Relaxed structures: I4/mmm Mn2Au(110) on R-3m GaGeTe(0001)

3 cells of Mn2Au(110) on 4 of GaGeTe(0001), with [3-31] along [1-210]; the film is strained by +0.1% and −4.1% in the plane and +2.2% along its normal. The learned potential PET-MAD placed the film on the substrate, for up to three pairs of terminations. DFT then relaxed up to 6 Å on each side of the interface, with the rest of the substrate held and the rest of the film rigid, and the same atoms of each slab alone.

The interface (15 Au, 16 Ga, 16 Ge, 30 Mn and 16 Te atoms), relaxed in r2SCAN+rVV10:
93
Lattice="8.1077 0 0 -4.0539 7.0215 0 0 0 46.08" pbc="T T F"
Te 0.008 0.002 6.96
Te 4.062 0.002 6.96
Te -2.019 3.513 6.96
Te 2.035 3.513 6.96
Ga 2.033 1.173 8.217
Ga 6.087 1.173 8.217
Ga 0.007 4.684 8.217
Ga 4.06 4.684 8.217
Ge 2.028 1.17 10.64
Ge 6.082 1.17 10.64
Ge 0.001 4.681 10.64
Ge 4.055 4.681 10.64
Ge 0 2.341 11.452
Ge 4.054 2.341 11.452
Ge -2.027 5.851 11.452
Ge 2.027 5.851 11.452
Ga 0 2.341 13.877
Ga 4.054 2.341 13.877
Ga -2.027 5.851 13.877
Ga 2.027 5.851 13.877
Te 0 0 15.137
Te 4.054 0 15.137
Te -2.027 3.511 15.137
Te 2.027 3.511 15.137
Te 0 2.341 18.703
Te 4.054 2.341 18.703
Te -2.027 5.851 18.703
Te 2.027 5.851 18.703
Ga 0 0 19.963
Ga 4.054 0 19.963
Ga -2.027 3.511 19.963
Ga 2.027 3.511 19.963
Ge 0 0 22.387
Ge 4.054 0 22.387
Ge -2.027 3.511 22.387
Ge 2.027 3.511 22.387
Ge 2.02 1.168 23.17
Ge 6.082 1.166 23.176
Ge -0.002 4.685 23.193
Ge 4.047 4.693 23.178
Ga 1.959 1.152 25.608
Ga 6.148 1.153 25.616
Ga -0.011 4.672 25.64
Ga 4.058 4.746 25.618
Te 4.052 2.344 26.784
Te -0.013 2.364 27.022
Te -2.024 5.848 27.008
Te 2.001 5.852 27
Mn 5.406 0.001 29.613
Mn -1.33 2.346 29.639
Au 4.06 2.342 29.551
Mn -2.685 4.691 29.643
Mn 2.714 4.683 29.615
Au 0.005 0.004 29.66
Mn 1.343 2.348 29.652
Au 0.009 4.686 29.698
Mn -1.354 7.017 29.652
Mn 4.734 1.182 31.929
Mn 3.388 3.508 31.931
Mn -0.677 1.181 31.979
Au 2.025 1.17 31.994
Au -2.012 3.521 31.992
Mn 0.69 3.505 31.996
Mn -3.371 5.844 31.979
Mn -0.674 5.87 31.992
Au 2.032 5.855 31.98
Au 0.004 0.004 34.342
Mn 5.401 0.018 34.342
Mn -1.339 2.33 34.342
Au 4.058 2.344 34.342
Mn 1.347 2.358 34.342
Mn -2.707 4.699 34.342
Au 0.004 4.685 34.342
Mn 2.715 4.67 34.342
Mn -1.339 7.011 34.342
Mn -0.68 1.188 36.731
Au 2.031 1.174 36.731
Mn 4.742 1.16 36.731
Au -2.023 3.514 36.731
Mn 0.688 3.5 36.731
Mn 3.374 3.529 36.731
Mn -3.366 5.84 36.731
Mn -0.68 5.869 36.731
Au 2.031 5.855 36.731
Au 0.004 0.004 39.12
Mn 5.401 0.018 39.12
Mn -1.339 2.33 39.12
Au 4.058 2.344 39.12
Mn 1.347 2.358 39.12
Mn -2.707 4.699 39.12
Au 0.004 4.685 39.12
Mn 2.715 4.67 39.12
Mn -1.339 7.011 39.12

The strained slab of I4/mmm Mn2Au(110) alone (15 Au and 30 Mn atoms), relaxed in r2SCAN+rVV10:
45
Lattice="8.1077 0 0 -4.0539 7.0215 0 0 0 23.04" pbc="T T F"
Au 0.009 0.008 6.773
Mn 2.71 0.007 6.762
Mn 5.415 0.009 6.762
Mn -1.344 2.347 6.762
Mn 1.361 2.349 6.762
Au 4.062 2.348 6.773
Mn -2.693 4.69 6.762
Au 0.009 4.689 6.773
Mn 2.71 4.688 6.762
Mn -0.672 1.186 9.135
Mn 4.741 1.169 9.135
Mn 0.687 3.509 9.135
Mn 3.382 3.527 9.135
Mn -3.367 5.85 9.135
Mn -0.672 5.867 9.135
Au 2.035 1.177 9.152
Au -2.019 3.518 9.152
Au 2.035 5.859 9.152
Au 0.006 0.007 11.52
Mn 5.403 0.021 11.52
Mn -1.337 2.333 11.52
Au 4.06 2.347 11.52
Mn 1.349 2.361 11.52
Mn -2.705 4.702 11.52
Au 0.006 4.688 11.52
Mn 2.717 4.673 11.52
Mn -1.337 7.014 11.52
Mn -0.678 1.191 13.909
Au 2.033 1.177 13.909
Mn 4.744 1.163 13.909
Au -2.021 3.517 13.909
Mn 0.69 3.503 13.909
Mn 3.376 3.532 13.909
Mn -3.364 5.843 13.909
Mn -0.678 5.872 13.909
Au 2.033 5.858 13.909
Au 0.006 0.007 16.298
Mn 5.403 0.021 16.298
Mn -1.337 2.333 16.298
Au 4.06 2.347 16.298
Mn 1.349 2.361 16.298
Mn -2.705 4.702 16.298
Au 0.006 4.688 16.298
Mn 2.717 4.673 16.298
Mn -1.337 7.014 16.298
